Relaxed structures from a DFT study of Al substituting for Ru at the Σ9 (221)[1-10] symmetric tilt grain boundary in CsCl-type RuAl

They can include metastable forms and reference structures, such as a clean host or a free molecule. Learned potentials proposed many of the starting structures, and made any amorphous part.

A bicrystal and its third vector (73 Al and 71 Ru atoms), relaxed in r2SCAN:
144
Lattice="6.328 6.328 0.0066 -6.328 6.328 0.0066 0 0.0256 24.4796" pbc="T T T"
Al -2.109 9.141 0.009
Ru -4.219 7.875 1.275
Ru 0.002 7.874 1.265
Ru 4.216 7.874 1.265
Al -2.109 6.269 1.663
Al 2.109 6.267 1.664
Al 0 12.597 1.669
Ru -4.219 4.904 2.178
Ru 0 4.908 2.181
Ru 4.219 4.908 2.188
Al -2.106 3.622 2.641
Al -0.004 9.95 2.647
Al 2.109 3.623 2.65
Ru 0.004 2.115 2.933
Ru -2.114 8.443 2.946
Ru 2.109 8.443 2.932
Al -4.219 7.006 3.689
Al -0.002 7.012 3.683
Al 4.221 7.012 3.683
Ru -2.108 5.635 4.16
Ru 2.109 5.636 4.159
Ru -0.002 11.963 4.167
Al 0.003 4.19 4.636
Al -2.112 10.518 4.649
Al 2.109 10.522 4.632
Ru -2.107 2.82 5.081
Ru 2.109 2.814 5.093
Ru -0.003 9.148 5.088
Al 2.109 7.772 5.543
Al -0.001 1.443 5.558
Al -2.108 7.771 5.571
Ru -4.219 6.328 6.112
Ru -0.003 6.321 6.108
Ru 4.221 6.321 6.107
Al -2.113 4.89 6.665
Al 2.109 4.865 6.65
Al 0.003 11.218 6.672
Ru -0.006 3.514 7.118
Ru -2.104 9.842 7.131
Ru 2.109 9.841 7.099
Al -2.11 2.123 7.546
Al 2.109 2.142 7.572
Al 0.001 8.451 7.552
Ru 2.109 6.983 8.026
Ru 0.014 0.7 8.059
Ru -2.124 7.028 8.072
Al -4.219 5.629 8.524
Al -0.009 5.644 8.545
Al 4.228 5.644 8.552
Ru -2.168 4.218 9.297
Ru 2.109 4.223 9.264
Ru 0.059 10.546 9.304
Al 2.109 8.982 9.449
Al -0.007 2.738 9.574
Al -2.102 9.066 9.587
Ru -4.219 7.739 10.045
Ru 0.025 7.769 10.014
Ru 4.194 7.769 10.014
Al -0.053 0.107 10.524
Al -2.056 6.435 10.537
Al 2.109 6.367 10.546
Ru -0.038 4.805 10.981
Ru 4.257 4.805 10.987
Al -4.219 4.609 11.051
Al 2.109 3.54 12.096
Ru -0.003 2.14 12.224
Al 0.001 6.981 12.223
Al 4.217 6.981 12.223
Ru -2.106 8.468 12.237
Ru 2.109 8.513 12.167
Al -4.219 7.001 12.262
Al -2.075 3.537 12.678
Al -0.035 9.865 12.685
Ru 0.076 4.84 13.504
Ru 4.142 4.84 13.51
Ru -4.219 4.881 13.48
Al -0.01 0.074 13.92
Al -2.099 6.402 13.934
Al 2.109 6.478 13.911
Ru 0.004 7.793 14.426
Ru 4.215 7.793 14.426
Ru -4.219 7.809 14.456
Al -0.021 2.762 14.894
Al -2.089 9.09 14.907
Al 2.109 9.125 14.897
Ru 2.109 4.266 15.181
Ru -2.094 4.269 15.285
Ru -0.015 10.597 15.291
Al -4.219 5.692 15.918
Al -0.003 5.696 15.936
Al 4.222 5.696 15.943
Ru 0 0.75 16.419
Ru -2.109 7.078 16.432
Ru 2.109 7.078 16.41
Al -2.111 2.184 16.894
Al 2.109 2.189 16.902
Al 0.002 8.512 16.901
Ru 0.005 3.564 17.353
Ru -2.114 9.892 17.366
Ru 2.109 9.888 17.361
Al -2.11 4.941 17.828
Al 2.109 4.938 17.814
Al 0.001 11.269 17.835
Ru -4.219 6.384 18.37
Ru 0.003 6.381 18.371
Ru 4.216 6.381 18.371
Al 0 1.497 18.917
Al -2.109 7.825 18.93
Al 2.109 7.825 18.914
Ru -2.108 2.867 19.382
Ru 2.109 2.87 19.386
Ru -0.001 9.195 19.388
Al -4.219 4.247 19.825
Al 0.001 4.243 19.828
Al 4.218 4.243 19.835
Ru -2.109 5.688 20.312
Ru 2.109 5.687 20.312
Ru 0 12.016 20.319
Al -4.219 7.061 20.801
Al 0.001 7.062 20.798
Al 4.218 7.062 20.798
Ru -0.001 2.168 21.535
Ru -2.108 8.496 21.548
Ru 2.109 8.494 21.534
Al -2.11 3.672 21.823
Al 2.109 3.673 21.83
Al 0.001 10 21.83
Ru -4.219 4.956 22.283
Ru 0 4.957 22.283
Ru 4.219 4.957 22.289
Al -2.11 6.32 22.806
Al 2.109 6.321 22.809
Al 0.001 12.648 22.813
Ru -4.219 7.925 23.221
Ru -0.001 7.925 23.214
Ru 4.22 7.925 23.214
Al 0 2.839 24.475
Ru -2.11 4.237 24.472
Ru 2.109 4.236 24.479
Al -4.219 5.748 24.471
Al 0 5.746 24.471
Al 4.219 5.746 24.478
Al 2.109 9.167 24.465
Ru 0 10.565 24.479

A bicrystal and its third vector (72 Al and 72 Ru atoms), relaxed in r2SCAN:
144
Lattice="6.328 6.328 0 -6.328 6.328 0 0 0 24.4218" pbc="T T T"
Al 0 2.816 0
Ru -2.109 4.211 0
Ru 2.109 4.211 0
Al -4.219 5.721 0
Al 0 5.721 0
Al 4.219 5.721 0
Al -2.109 9.144 0
Al 2.109 9.144 0
Ru 0 10.539 0
Ru -4.219 7.875 1.265
Ru 0 7.875 1.265
Ru 4.219 7.875 1.265
Al -2.109 6.267 1.668
Al 2.109 6.267 1.668
Al 0 12.595 1.668
Ru -4.219 4.907 2.189
Ru 0 4.907 2.189
Ru 4.219 4.907 2.189
Al -2.109 3.623 2.648
Al 2.109 3.623 2.648
Al 0 9.951 2.648
Ru 0 2.115 2.933
Ru -2.109 8.443 2.933
Ru 2.109 8.443 2.933
Al -4.219 7.01 3.68
Al 0 7.01 3.68
Al 4.219 7.01 3.68
Ru -2.109 5.636 4.165
Ru 2.109 5.636 4.165
Ru 0 11.964 4.165
Al 0 4.192 4.643
Al -2.109 10.52 4.643
Al 2.109 10.52 4.643
Ru -2.109 2.817 5.088
Ru 2.109 2.817 5.088
Ru 0 9.145 5.088
Al 0 1.448 5.551
Al -2.109 7.776 5.551
Al 2.109 7.776 5.551
Ru -4.219 6.328 6.105
Ru 0 6.328 6.105
Ru 4.219 6.328 6.105
Al -2.109 4.88 6.66
Al 2.109 4.88 6.66
Al 0 11.208 6.66
Ru 0 3.511 7.122
Ru -2.109 9.839 7.122
Ru 2.109 9.839 7.122
Al -2.109 2.136 7.568
Al 2.109 2.136 7.568
Al 0 8.464 7.568
Ru 0 0.692 8.046
Ru -2.109 7.02 8.046
Ru 2.109 7.02 8.046
Al -4.219 5.646 8.531
Al 0 5.646 8.531
Al 4.219 5.646 8.531
Ru -2.109 4.213 9.278
Ru 2.109 4.213 9.278
Ru 0 10.541 9.278
Al 0 2.705 9.563
Al -2.109 9.033 9.563
Al 2.109 9.033 9.563
Ru -4.219 7.749 10.022
Ru 0 7.749 10.022
Ru 4.219 7.749 10.022
Al 0 0.061 10.543
Al -2.109 6.389 10.543
Al 2.109 6.389 10.543
Ru -4.219 4.781 10.946
Ru 0 4.781 10.946
Ru 4.219 4.781 10.946
Ru 0 2.117 12.211
Al -2.109 3.511 12.211
Al 2.109 3.511 12.211
Al -4.219 6.935 12.211
Al 0 6.935 12.211
Al 4.219 6.935 12.211
Ru -2.109 8.445 12.211
Ru 2.109 8.445 12.211
Al 0 9.839 12.211
Ru -4.219 4.781 13.476
Ru 0 4.781 13.476
Ru 4.219 4.781 13.476
Al 0 0.061 13.879
Al -2.109 6.389 13.879
Al 2.109 6.389 13.879
Ru -4.219 7.749 14.4
Ru 0 7.749 14.4
Ru 4.219 7.749 14.4
Al 0 2.705 14.859
Al -2.109 9.033 14.859
Al 2.109 9.033 14.859
Ru -2.109 4.213 15.144
Ru 2.109 4.213 15.144
Ru 0 10.541 15.144
Al -4.219 5.646 15.891
Al 0 5.646 15.891
Al 4.219 5.646 15.891
Ru 0 0.692 16.376
Ru -2.109 7.02 16.376
Ru 2.109 7.02 16.376
Al -2.109 2.136 16.854
Al 2.109 2.136 16.854
Al 0 8.464 16.854
Ru 0 3.511 17.299
Ru -2.109 9.839 17.299
Ru 2.109 9.839 17.299
Al -2.109 4.88 17.762
Al 2.109 4.88 17.762
Al 0 11.208 17.762
Ru -4.219 6.328 18.316
Ru 0 6.328 18.316
Ru 4.219 6.328 18.316
Al 0 1.448 18.871
Al -2.109 7.776 18.871
Al 2.109 7.776 18.871
Ru -2.109 2.817 19.333
Ru 2.109 2.817 19.333
Ru 0 9.145 19.333
Al 0 4.192 19.779
Al -2.109 10.52 19.779
Al 2.109 10.52 19.779
Ru -2.109 5.636 20.257
Ru 2.109 5.636 20.257
Ru 0 11.964 20.257
Al -4.219 7.01 20.742
Al 0 7.01 20.742
Al 4.219 7.01 20.742
Ru 0 2.115 21.489
Ru -2.109 8.443 21.489
Ru 2.109 8.443 21.489
Al -2.109 3.623 21.773
Al 2.109 3.623 21.773
Al 0 9.951 21.773
Ru -4.219 4.907 22.233
Ru 0 4.907 22.233
Ru 4.219 4.907 22.233
Al -2.109 6.267 22.754
Al 2.109 6.267 22.754
Al 0 12.595 22.754
Ru -4.219 7.875 23.157
Ru 0 7.875 23.157
Ru 4.219 7.875 23.157

A bicrystal and its third vector (RuAl), relaxed in r2SCAN:
{"group": "Cmcm", "cell": {"a": 4.219, "b": 12.656, "c": 24.417}, "sites": [["Al", "4c", 0, 0.2229, 0.75], ["Al", "4c", 0, 0.4523, 0.75], ["Al", "8f", 0, 0.0047, 0.1816], ["Al", "8f", 0, 0.1145, 0.5228], ["Al", "8f", 0, 0.2135, 0.1415], ["Al", "8f", 0, 0.3312, 0.5599], ["Al", "8f", 0, 0.446, 0.0993], ["Ru", "4b", 0, 0.5, 0], ["Ru", "4c", 0, 0.167, 0.25], ["Ru", "8f", 0, 0.0546, 0.0794], ["Ru", "8f", 0, 0.1672, 0.6299], ["Ru", "8f", 0, 0.2774, 0.0416], ["Ru", "8f", 0, 0.3775, 0.1982], ["Ru", "8f", 0, 0.3879, 0.6604]]}
